Relaxed structures from a DFT study of these cases:
- a regular C-C bond with added F near the interface of SiO2 on the polar faces of 4H-SiC (model 4)
- a regular C-C bond near the interface of SiO2 on the polar faces of 4H-SiC (model 4)

They can include metastable forms and reference structures, such as a clean host or a free molecule. Learned potentials proposed many of the starting structures, and made any amorphous part.

A periodic cell (C92FH8O62Si118, net moment 1 μB), relaxed in r2SCAN:
281
Lattice="11.0972 0 0 -0.4268 11.089 0 -0.2095 -0.4619 25.8273" pbc="T T T"
C 8.886 4.111 0.644
C 10.212 9.206 0.552
C 1.646 0.384 0.706
C 9.738 1.114 0.715
C 6.713 1.908 0.684
C 0.764 3.321 0.707
C 7.177 9.955 0.684
C 4.181 10.656 0.737
C 3.77 2.565 0.825
C 5.922 4.706 0.808
C 2.948 5.524 0.775
C -0.043 6.269 0.758
C 8.046 7.023 0.788
C 5.072 7.727 0.822
C 2.183 8.551 0.76
Si 6.316 0.143 1.253
Si 0.352 1.599 1.34
Si 8.451 2.363 1.295
Si 10.595 4.559 1.339
Si 1.681 6.778 1.3
Si 9.77 7.511 1.305
Si 0.804 9.738 1.306
Si 8.92 10.451 1.256
Si 3.349 0.832 1.371
Si 2.48 3.807 1.353
Si 7.629 5.295 1.37
Si 4.646 5.997 1.359
Si 6.771 8.229 1.379
Si 5.446 3.047 1.513
Si 3.842 8.962 1.509
C 6.351 0.121 3.192
C 0.365 1.591 3.231
C 8.472 2.341 3.21
C 10.605 4.548 3.234
C 1.665 6.78 3.216
C 9.767 7.515 3.213
C 0.797 9.717 3.21
C 8.914 10.454 3.18
C 3.356 0.838 3.262
C 5.478 3.051 3.347
C 2.492 3.804 3.253
C 7.627 5.285 3.261
C 4.658 6.008 3.261
C 6.778 8.248 3.263
C 3.812 8.978 3.343
Si 9.751 1.097 3.838
Si -0.051 6.282 3.844
Si 10.186 9.23 3.844
Si 7.205 9.979 3.842
Si 1.643 0.354 3.862
Si 6.781 1.824 3.883
Si 3.761 2.564 3.909
Si 0.785 3.316 3.867
Si 8.906 4.053 3.872
Si 5.927 4.789 3.909
Si 2.934 5.532 3.862
Si 8.064 7.016 3.868
Si 5.088 7.734 3.909
Si 2.078 8.489 3.877
Si 4.231 10.719 3.89
C 9.752 1.097 5.74
C -0.055 6.274 5.738
C 10.184 9.234 5.737
C 7.203 9.979 5.741
C 1.646 0.358 5.752
C 6.78 1.83 5.774
C 3.776 2.568 5.784
C 0.789 3.312 5.755
C 8.908 4.047 5.761
C 5.927 4.789 5.785
C 2.933 5.532 5.752
C 8.058 7.011 5.756
C 5.077 7.745 5.78
C 2.073 8.493 5.758
C 4.225 10.717 5.772
Si 8.056 0.604 6.403
Si 5.071 1.344 6.415
Si 2.068 2.086 6.397
Si 10.185 2.817 6.398
Si 7.208 3.555 6.41
Si 4.212 4.295 6.396
Si 1.222 5.039 6.375
Si 9.336 5.775 6.382
Si 6.35 6.514 6.403
Si 3.36 7.257 6.386
Si 0.364 8 6.379
Si 8.476 8.743 6.376
Si 5.503 9.479 6.396
Si 2.509 10.22 6.384
Si 10.605 10.959 6.376
C -0.067 -0.124 8.268
C 8.052 0.608 8.306
C 5.073 1.339 8.313
C 2.073 2.093 8.287
C 10.19 2.816 8.307
C 7.21 3.556 8.31
C 4.216 4.287 8.282
C 1.225 5.038 8.263
C 9.33 5.774 8.275
C 6.338 6.514 8.285
C 3.36 7.256 8.273
C 0.362 8.001 8.273
C 8.469 8.743 8.27
C 5.503 9.478 8.292
C 2.51 10.221 8.272
Si 1.646 0.366 8.882
Si 9.753 1.091 8.941
Si 3.785 2.566 8.922
Si 0.8 3.328 8.926
Si 8.92 4.054 8.936
Si 5.919 4.787 8.911
Si 2.937 5.523 8.883
Si -0.058 6.264 8.883
Si 8.042 7.011 8.885
Si 5.065 7.755 8.909
Si 2.081 8.493 8.884
Si 10.173 9.244 8.885
Si 7.206 9.975 8.934
Si 4.218 10.694 8.925
Si 6.776 1.839 8.951
C 1.641 0.368 10.743
C 3.784 2.543 10.819
C 0.807 3.338 10.835
C 8.927 4.061 10.843
C 5.914 4.785 10.794
C 2.945 5.513 10.75
C -0.053 6.262 10.757
C 8.034 7.013 10.753
C 5.064 7.758 10.799
C 2.078 8.488 10.758
C 10.168 9.246 10.761
C 7.204 9.983 10.84
C 4.219 10.677 10.819
C 9.747 1.092 10.851
C 6.772 1.847 10.859
Si 1.663 6.75 11.346
Si 9.756 7.506 11.325
Si 0.789 9.733 11.345
Si 3.344 0.796 11.42
Si 0.372 1.597 11.418
Si 2.54 3.798 11.434
Si 7.622 5.293 11.412
Si 4.636 6.032 11.393
Si 6.776 8.255 11.429
Si 6.339 0.115 11.488
Si 8.481 2.345 11.5
Si 5.467 3.072 11.458
Si 10.633 4.577 11.503
Si 3.762 8.952 11.47
Si 8.909 10.444 11.517
C 9.748 7.496 13.14
C 1.678 6.73 13.183
C 0.773 9.737 13.181
C 3.297 0.627 13.285
C 0.367 1.604 13.277
C 7.62 5.31 13.292
C 4.63 6.047 13.264
C 6.787 8.258 13.325
C 6.315 0.125 13.394
C 8.45 2.366 13.424
C 5.367 3.144 13.389
C 2.664 3.806 13.354
C 3.74 8.894 13.437
C 10.675 4.594 13.511
H 3.562 1.646 13.616
C 8.913 10.42 13.55
Si 8.114 7.034 13.823
Si 1.593 0.307 13.869
C 3.934 3.168 13.914
Si 5.899 4.865 13.902
Si 2.936 5.58 13.886
Si 0.001 6.473 13.939
Si 5.105 7.704 13.933
Si 1.877 8.425 13.926
Si 10.318 9.075 13.947
Si 9.774 1.119 14.01
Si 6.71 1.873 14.035
Si 0.897 3.279 13.988
Si 8.882 4.12 14.034
Si 4.175 10.621 13.971
Si 7.131 9.955 14.076
C 0.366 8.004 15.163
F 3.857 2.893 15.256
O 8.434 7.002 15.438
O 1.441 0.381 15.516
O 5.736 4.97 15.528
O 2.835 5.563 15.517
O 10.039 1.235 15.642
O 0.906 2.999 15.621
O 5.373 7.54 15.558
O 4.216 10.563 15.612
O 6.92 1.936 15.655
O 8.617 4.373 15.656
O 6.769 9.888 15.709
Si 0.466 1.519 16.178
H 0.37 8.053 16.244
Si 8.472 5.772 16.501
Si 5.643 6.254 16.532
Si 5.431 10.193 16.624
Si 2.918 5.551 17.13
Si 6.697 1.855 17.252
O 7.075 6.07 17.33
O 9.812 5.766 17.392
O 4.34 6.292 17.499
O 6.154 0.381 17.56
O 5.556 2.927 17.616
O 1.466 6.157 17.551
O 0.576 1.447 17.764
O 4.894 9.176 17.791
O 3.189 4.154 17.904
O 8.004 1.971 18.221
Si -0.007 6.24 18.242
O -0.357 7.788 18.592
Si 4.458 3.469 18.661
Si 0.237 0.893 19.237
O 10.486 10.402 19.169
Si 4.578 9.64 19.327
O 3.914 -0.256 19.439
O 3.745 2.299 19.471
O 0.066 5.259 19.55
Si -0.021 8.973 19.64
O 5.356 4.349 19.711
O 10.12 1.814 19.806
Si 8.496 1.972 19.781
O 1.581 9.025 19.779
O 5.942 10.067 20.025
O 1.583 0.961 20.134
Si 3.203 0.984 20.183
O 2.269 6.488 20.244
O 4.034 8.397 20.223
O 7.902 3.386 20.36
Si 2.533 8.042 20.643
O 7.994 0.768 20.762
Si 1.102 5.468 20.758
Si 6.428 3.896 20.854
O 8.229 9.254 20.932
O 10.573 8.507 21.109
Si 7.071 10.358 21.099
O 1.826 4.165 21.398
O 5.808 2.592 21.581
O 3.652 1.083 21.75
O 8.585 6.742 21.731
Si 9.146 8.259 21.802
O 6.548 5.132 21.887
O 0.403 6.184 22.033
O 2.145 8.223 22.223
Si 4.578 2.16 22.513
O 6.562 10.08 22.617
Si 7.496 6.101 22.753
Si 2.454 4.374 22.899
O 3.797 3.513 22.95
Si 1.392 7.027 23.038
O 2.617 5.954 23.308
O 6.64 7.376 23.374
O 9.177 8.566 23.409
Si 6.252 8.943 23.735
O 5.208 1.537 23.879
O 8.244 5.173 23.896
O 4.644 9.027 23.947
O 7.657 2.544 24.045
O 2.971 -0.35 24.139
O 0.998 1.427 24.105
O 10.125 3.25 24.091
O 1.477 3.922 24.079
O -0.02 10.056 24.072
O 0.324 7.463 24.178
Si 10.369 8.678 24.514
Si 8.656 3.726 24.578
Si 1.474 -0.001 24.677
Si 0.477 2.842 24.687
Si 6.274 2.27 24.857
Si 3.468 9.619 24.871
O 7.043 9.457 25.057
O 5.744 3.83 25.216
O 2.454 8.322 25.196
H 9.535 0.663 25.442
H 2.775 5.071 25.512
H -0.256 5.79 25.49
H 7.797 6.56 25.524
H 3.626 2.116 25.559
H 4.804 7.27 25.556

A periodic cell (C92FH8O62Si118, charge -1), relaxed in r2SCAN:
281
Lattice="11.0972 0 0 -0.4268 11.089 0 -0.2095 -0.4619 25.8273" pbc="T T T"
C 10.216 9.214 0.54
C 1.646 0.395 0.706
C 9.739 1.127 0.714
C 6.717 1.926 0.694
C 0.766 3.332 0.71
C 8.89 4.12 0.655
C 7.179 9.971 0.675
C 4.183 10.671 0.739
C 3.77 2.58 0.827
C 5.922 4.722 0.81
C 2.947 5.539 0.774
C -0.043 6.281 0.756
C 8.045 7.037 0.791
C 5.071 7.742 0.822
C 2.185 8.564 0.763
Si 8.923 10.462 1.248
Si 6.317 0.159 1.253
Si 0.353 1.611 1.339
Si 8.453 2.375 1.302
Si 10.598 4.572 1.341
Si 1.68 6.792 1.3
Si 9.77 7.524 1.302
Si 0.804 9.75 1.302
Si 3.35 0.846 1.37
Si 2.481 3.823 1.352
Si 7.629 5.309 1.371
Si 4.644 6.013 1.359
Si 6.771 8.246 1.376
Si 5.446 3.063 1.515
Si 3.842 8.977 1.512
C 6.348 0.137 3.191
C 0.361 1.606 3.228
C 8.469 2.356 3.212
C 10.602 4.566 3.233
C 1.659 6.798 3.214
C 9.763 7.532 3.21
C 0.792 9.733 3.207
C 8.911 10.469 3.174
C 3.352 0.855 3.259
C 5.474 3.068 3.347
C 2.488 3.822 3.25
C 7.623 5.303 3.259
C 4.653 6.027 3.26
C 6.773 8.267 3.259
C 3.807 8.995 3.343
Si 9.748 1.112 3.837
Si -0.056 6.3 3.843
Si 10.181 9.248 3.843
Si 7.2 9.995 3.841
Si 1.639 0.37 3.86
Si 6.777 1.841 3.883
Si 3.756 2.582 3.906
Si 0.78 3.333 3.865
Si 8.902 4.07 3.87
Si 5.922 4.808 3.907
Si 2.929 5.551 3.86
Si 8.059 7.035 3.867
Si 5.083 7.753 3.91
Si 2.072 8.507 3.877
Si 4.226 10.736 3.89
C 1.638 0.376 5.746
C 9.745 1.114 5.734
C 0.779 3.331 5.746
C 2.922 5.555 5.744
C -0.066 6.295 5.733
C 10.175 9.255 5.734
C 7.194 9.997 5.739
C 6.772 1.848 5.769
C 3.767 2.588 5.776
C 8.899 4.067 5.754
C 5.919 4.811 5.777
C 8.048 7.032 5.752
C 5.068 7.766 5.779
C 2.064 8.514 5.755
C 4.216 10.736 5.768
Si 11.025 -0.111 6.378
Si 8.048 0.621 6.399
Si 5.062 1.364 6.411
Si 2.057 2.106 6.39
Si 10.174 2.835 6.392
Si 7.197 3.575 6.404
Si 4.202 4.319 6.385
Si 1.211 5.059 6.369
Si 9.324 5.795 6.379
Si 6.34 6.536 6.404
Si 3.35 7.279 6.387
Si 0.355 8.022 6.379
Si 8.469 8.762 6.378
Si 5.492 9.5 6.401
Si 2.5 10.242 6.386
C 1.207 5.061 8.25
C 11.024 -0.101 8.268
C 8.041 0.623 8.294
C 5.058 1.363 8.302
C 2.057 2.118 8.271
C 10.171 2.836 8.293
C 7.194 3.577 8.296
C 4.202 4.317 8.259
C 9.312 5.795 8.266
C 6.323 6.539 8.282
C 3.345 7.28 8.269
C 0.35 8.026 8.268
C 8.46 8.764 8.27
C 5.486 9.504 8.296
C 2.498 10.248 8.271
Si 1.64 0.396 8.889
Si 9.739 1.111 8.937
Si 6.766 1.856 8.937
Si 3.768 2.601 8.896
Si 0.78 3.35 8.915
Si 8.902 4.073 8.929
Si 5.902 4.807 8.904
Si 2.919 5.543 8.876
Si -0.075 6.287 8.875
Si 8.027 7.033 8.888
Si 5.047 7.779 8.916
Si 2.068 8.52 8.887
Si 10.166 9.268 8.892
Si 7.192 9.994 8.937
Si 4.2 10.726 8.937
C 2.918 5.534 10.733
C -0.077 6.289 10.736
C 1.64 0.411 10.753
C 9.726 1.108 10.839
C 6.762 1.858 10.827
C 3.765 2.599 10.763
C 0.775 3.361 10.808
C 8.903 4.078 10.828
C 5.893 4.803 10.777
C 8.017 7.034 10.751
C 5.04 7.785 10.803
C 2.064 8.521 10.754
C 10.166 9.275 10.766
C 7.188 9.998 10.837
C 4.194 10.722 10.84
Si 1.641 6.774 11.33
Si 9.741 7.531 11.325
Si 3.345 0.9 11.426
Si 0.345 1.627 11.409
Si 5.45 3.074 11.429
Si 2.502 3.819 11.435
Si 7.596 5.307 11.404
Si 4.605 6.047 11.386
Si 6.754 8.27 11.439
Si 0.792 9.775 11.36
Si 6.332 0.141 11.487
Si 8.461 2.36 11.493
Si 10.607 4.606 11.485
Si 3.742 8.99 11.485
Si 8.893 10.461 11.517
C 1.666 6.734 13.145
C 9.73 7.531 13.138
C 4.589 6.05 13.238
C 0.83 9.826 13.2
C 3.378 1.05 13.332
C 0.321 1.632 13.26
C 5.293 3.026 13.325
C 7.559 5.293 13.275
C 6.76 8.264 13.333
C 6.323 0.148 13.388
C 8.437 2.371 13.422
C 2.61 3.708 13.351
C 10.629 4.634 13.468
C 3.72 8.986 13.457
C 8.892 10.427 13.532
C 3.764 2.594 13.768
Si 5.798 4.786 13.844
Si 8.085 7.029 13.829
Si 1.647 0.45 13.86
Si 2.908 5.546 13.909
Si -0.007 6.502 13.918
Si 1.882 8.434 13.928
Si 10.332 9.121 13.943
Si 9.751 1.111 14
Si 6.693 1.897 14.032
Si 0.819 3.313 13.964
Si 8.851 4.132 14.008
Si 5.072 7.706 13.953
Si 4.157 10.772 13.968
Si 7.106 9.962 14.076
H 3.77 2.597 14.853
C 0.365 8.026 15.142
O 8.434 6.97 15.435
O 1.485 0.505 15.504
O 5.681 4.85 15.459
O 2.772 5.885 15.473
O 10.007 1.139 15.637
O 0.676 3.049 15.59
O 8.61 4.348 15.629
O 5.376 7.464 15.554
O 4.192 10.697 15.608
O 6.81 2.005 15.67
O 6.716 9.921 15.706
Si 0.408 1.547 16.166
H 0.389 8.041 16.224
F 3.023 3.724 16.336
Si 8.427 5.729 16.495
Si 5.572 6.121 16.475
Si 5.391 10.274 16.624
Si 2.859 5.184 17.067
Si 6.579 1.96 17.282
O 7.009 5.977 17.272
O 1.339 5.808 17.429
O 4.299 6.012 17.417
O 9.696 5.715 17.47
O 6.113 0.447 17.583
O 0.546 1.447 17.748
O 5.424 3.017 17.665
O 4.839 9.215 17.745
Si -0.024 6.102 18.209
O 7.903 2.082 18.253
O -0.241 7.705 18.508
O 3.083 4.359 18.562
Si 4.429 3.55 18.86
O 10.52 10.343 19.111
Si 0.244 0.844 19.208
Si 4.571 9.592 19.31
O 3.931 -0.302 19.511
O 3.896 2.235 19.607
O -0.001 5.216 19.594
Si 0.01 8.9 19.561
O 10.095 1.723 19.779
Si 8.479 1.955 19.781
O 5.479 4.326 19.848
O 1.598 9.028 19.768
O 5.975 9.939 19.976
O 1.599 0.947 20.099
Si 3.22 0.951 20.23
O 2.206 6.485 20.227
O 4.034 8.332 20.188
O 7.983 3.337 20.504
Si 2.526 8.016 20.62
O 7.941 0.726 20.711
Si 1.088 5.429 20.746
O 8.271 9.253 20.925
Si 6.501 3.83 20.984
O 10.577 8.411 21.021
Si 7.069 10.309 21.06
O 1.828 4.141 21.412
O 5.849 2.52 21.677
O 8.561 6.723 21.73
O 3.625 1.031 21.82
Si 9.17 8.223 21.765
O 6.585 5.05 22.043
O 0.41 6.137 22.055
O 2.15 8.205 22.208
Si 4.569 2.116 22.549
O 6.554 10.043 22.582
Si 7.524 6.094 22.809
Si 2.464 4.362 22.897
O 3.796 3.482 22.965
Si 1.406 7.002 23.021
O 2.643 5.943 23.304
O 6.66 7.367 23.422
O 9.22 8.545 23.373
Si 6.261 8.941 23.734
O 5.192 1.517 23.938
O 8.318 5.208 23.956
O 4.654 9.026 23.959
O 2.975 -0.352 24.146
O 1.013 1.435 24.109
O 7.655 2.571 24.056
O 10.129 3.231 24.101
O 1.486 3.932 24.093
O -0.014 10.062 24.069
O 0.358 7.464 24.177
Si 10.392 8.671 24.496
Si 8.673 3.732 24.596
Si 1.48 0.003 24.676
Si 0.489 2.848 24.691
Si 6.274 2.284 24.867
Si 3.476 9.624 24.875
O 7.052 9.49 25.046
O 5.741 3.846 25.22
O 2.467 8.328 25.206
H 9.533 0.681 25.442
H 2.773 5.088 25.511
H -0.256 5.802 25.489
H 7.796 6.576 25.529
H 3.627 2.133 25.561
H 4.8 7.285 25.557

A periodic cell (C92FH8O62Si118, charge -1), relaxed in r2SCAN:
281
Lattice="11.0972 0 0 -0.4268 11.089 0 -0.2095 -0.4619 25.8273" pbc="T T T"
C 8.883 4.112 0.637
C 10.217 9.209 0.554
C 1.646 0.388 0.704
C 9.739 1.117 0.711
C 6.71 1.909 0.68
C 0.761 3.324 0.702
C 7.176 9.961 0.679
C 4.18 10.66 0.737
C 3.769 2.57 0.821
C 5.921 4.709 0.799
C 2.948 5.529 0.768
C -0.042 6.273 0.753
C 8.049 7.027 0.782
C 5.072 7.731 0.819
C 2.182 8.555 0.766
Si 6.315 0.147 1.254
Si 0.352 1.603 1.338
Si 8.45 2.365 1.29
Si 2.48 3.812 1.346
Si 10.593 4.563 1.332
Si 1.681 6.782 1.299
Si 9.773 7.515 1.304
Si 0.806 9.743 1.31
Si 8.922 10.454 1.252
Si 3.35 0.837 1.37
Si 7.629 5.298 1.362
Si 4.647 6.001 1.354
Si 6.774 8.234 1.374
Si 5.447 3.051 1.509
Si 3.844 8.966 1.51
C 6.356 0.127 3.191
C 0.37 1.596 3.226
C 8.477 2.347 3.203
C 2.497 3.811 3.245
C 10.609 4.555 3.226
C 1.67 6.787 3.212
C 9.772 7.522 3.21
C 0.803 9.724 3.21
C 8.919 10.459 3.175
C 3.362 0.844 3.258
C 5.485 3.058 3.341
C 7.632 5.292 3.252
C 4.664 6.015 3.255
C 6.784 8.255 3.257
C 3.818 8.984 3.342
Si 9.758 1.103 3.835
Si -0.045 6.289 3.842
Si 10.192 9.237 3.845
Si 7.211 9.984 3.842
Si 1.65 0.361 3.862
Si 6.788 1.831 3.881
Si 3.768 2.572 3.904
Si 0.79 3.323 3.862
Si 8.911 4.06 3.866
Si 5.934 4.797 3.905
Si 2.941 5.54 3.858
Si 8.07 7.022 3.867
Si 5.095 7.741 3.909
Si 2.084 8.496 3.878
Si 4.237 10.725 3.89
C 1.658 0.366 5.746
C 9.763 1.104 5.732
C 0.798 3.321 5.744
C 2.943 5.542 5.741
C -0.046 6.284 5.732
C 10.194 9.243 5.734
C 7.213 9.986 5.739
C 6.793 1.838 5.767
C 3.788 2.578 5.774
C 8.917 4.056 5.752
C 5.939 4.799 5.776
C 8.068 7.02 5.753
C 5.089 7.754 5.778
C 2.084 8.502 5.755
C 4.236 10.724 5.768
Si 8.068 0.611 6.401
Si 5.084 1.352 6.41
Si 2.079 2.096 6.389
Si 10.194 2.825 6.392
Si 7.219 3.564 6.407
Si 4.224 4.308 6.386
Si 1.233 5.049 6.369
Si 9.347 5.783 6.381
Si 6.362 6.524 6.406
Si 3.372 7.266 6.385
Si 0.376 8.009 6.38
Si 8.489 8.751 6.379
Si 5.514 9.488 6.402
Si 2.522 10.229 6.386
Si -0.478 10.968 6.378
C 1.239 5.051 8.249
C -0.044 -0.112 8.266
C 8.07 0.614 8.295
C 5.091 1.35 8.3
C 2.089 2.107 8.269
C 10.2 2.826 8.292
C 7.224 3.566 8.301
C 4.233 4.305 8.263
C 9.345 5.784 8.27
C 6.354 6.525 8.286
C 3.377 7.266 8.267
C 0.379 8.013 8.269
C 8.488 8.751 8.27
C 5.517 9.491 8.3
C 2.529 10.232 8.271
Si 1.673 0.384 8.885
Si 9.77 1.101 8.939
Si 6.797 1.846 8.945
Si 3.804 2.585 8.897
Si 0.81 3.34 8.911
Si 8.934 4.062 8.936
Si 5.933 4.795 8.912
Si 2.952 5.532 8.877
Si -0.04 6.275 8.883
Si 8.06 7.019 8.892
Si 5.078 7.766 8.919
Si 2.101 8.502 8.886
Si 10.194 9.257 8.891
Si 7.226 9.985 8.94
Si 4.232 10.714 8.938
C 1.684 0.395 10.743
C 2.96 5.521 10.738
C 9.769 1.1 10.837
C 6.803 1.85 10.838
C 3.813 2.58 10.763
C 0.814 3.352 10.796
C 8.941 4.069 10.836
C 5.93 4.79 10.791
C -0.032 6.277 10.751
C 8.056 7.02 10.756
C 5.078 7.771 10.809
C 2.106 8.497 10.754
C 10.2 9.263 10.761
C 7.233 9.991 10.839
C 4.235 10.711 10.841
Si 9.782 7.521 11.329
Si 0.831 9.755 11.339
Si 3.384 0.885 11.435
Si 0.394 1.615 11.402
Si 2.545 3.795 11.413
Si 7.633 5.293 11.42
Si 4.646 6.033 11.397
Si 1.688 6.754 11.35
Si 6.798 8.263 11.432
Si 6.375 0.129 11.489
Si 8.511 2.349 11.507
Si 5.491 3.063 11.451
Si 10.648 4.589 11.496
Si 3.781 8.983 11.48
Si 8.941 10.462 11.532
C 9.776 7.52 13.143
C 0.396 1.624 13.231
C 1.726 6.702 13.188
C 0.872 9.789 13.161
C 3.419 1.033 13.348
C 2.662 3.682 13.304
C 7.595 5.285 13.3
C 4.628 6.041 13.265
C 6.808 8.26 13.319
C 6.377 0.135 13.387
C 8.499 2.365 13.424
C 5.34 3.019 13.368
C 10.677 4.615 13.488
C 3.762 8.988 13.451
C 8.959 10.438 13.56
C 3.795 2.584 13.782
Si 8.126 7.027 13.819
Si 1.666 0.404 13.857
Si 5.84 4.784 13.899
Si 2.957 5.467 13.877
Si 0.029 6.485 13.931
Si 5.116 7.722 13.926
Si 1.924 8.436 13.918
Si 10.381 9.123 13.938
Si 6.771 1.873 14.028
Si 0.888 3.28 13.967
Si 8.897 4.116 14.027
Si 4.209 10.774 13.974
Si 9.869 1.143 14.071
Si 7.174 9.957 14.072
H 3.763 2.594 14.875
C 0.41 8.025 15.143
O 8.446 7.001 15.434
O 1.412 0.278 15.451
O 5.671 4.911 15.528
O 2.842 5.462 15.511
O 5.395 7.517 15.539
O 10.23 1.323 15.623
O 0.949 3.067 15.578
O 8.623 4.372 15.648
O 4.271 10.693 15.614
O 6.944 1.941 15.664
O 6.78 9.871 15.696
H 0.416 8.095 16.223
Si 0.792 1.571 16.336
Si 8.469 5.764 16.488
Si 5.622 6.223 16.505
Si 5.462 10.231 16.614
F 2.301 1.751 17.064
Si 2.905 5.534 17.122
Si 6.727 1.868 17.266
O 7.056 6.039 17.296
O 9.793 5.777 17.403
O 1.452 6.156 17.529
O 4.317 6.309 17.465
O 6.277 0.362 17.591
O 5.5 2.868 17.586
O 4.856 9.207 17.744
O 0.098 1.401 17.805
O 3.19 4.189 17.965
Si -0.014 6.238 18.235
O 7.985 2.071 18.288
O -0.355 7.783 18.611
Si 4.452 3.451 18.661
Si 0.127 0.885 19.291
Si 4.568 9.631 19.294
O 10.412 10.377 19.298
O 3.943 -0.24 19.454
O 0.06 5.249 19.542
O 3.767 2.331 19.554
O 5.396 4.338 19.675
Si -0.047 8.959 19.678
O 1.557 9.045 19.802
Si 8.46 1.992 19.853
O 10.062 1.777 20.025
O 5.968 9.935 19.99
O 1.559 0.969 20.068
Si 3.171 0.99 20.162
O 2.245 6.491 20.236
O 4.006 8.383 20.176
O 7.893 3.401 20.472
Si 2.515 8.043 20.63
Si 1.095 5.455 20.748
O 7.848 0.774 20.759
Si 6.396 3.904 20.879
O 8.262 9.299 20.978
O 10.572 8.436 21.142
Si 7.038 10.337 21.087
O 1.835 4.16 21.391
O 5.748 2.618 21.609
O 8.535 6.749 21.739
O 3.597 1.065 21.753
Si 9.134 8.251 21.825
O 6.481 5.151 21.911
O 0.404 6.151 22.043
O 2.147 8.211 22.218
Si 4.524 2.136 22.519
O 6.513 10.055 22.602
Si 7.459 6.097 22.765
Si 2.428 4.37 22.903
O 3.738 3.468 23.012
Si 1.391 7.015 23.028
O 2.622 5.949 23.309
O 6.621 7.368 23.414
O 9.167 8.546 23.436
Si 6.232 8.94 23.741
O 5.186 1.515 23.881
O 8.226 5.159 23.889
O 7.636 2.533 24.04
O 4.625 9.012 23.956
O 2.964 -0.354 24.138
O 1.015 1.439 24.105
O 10.098 3.211 24.089
O 1.413 3.962 24.07
O -0.033 10.065 24.073
O 0.331 7.467 24.171
Si 10.374 8.677 24.517
Si 8.638 3.712 24.57
Si 1.47 0.003 24.674
Si 0.461 2.844 24.682
Si 6.253 2.26 24.847
Si 3.459 9.62 24.875
O 7.025 9.484 25.051
O 5.734 3.825 25.209
O 2.447 8.325 25.205
H 9.536 0.665 25.438
H 2.776 5.079 25.505
H -0.254 5.796 25.486
H 7.804 6.567 25.519
H 3.625 2.12 25.555
H 4.802 7.276 25.554
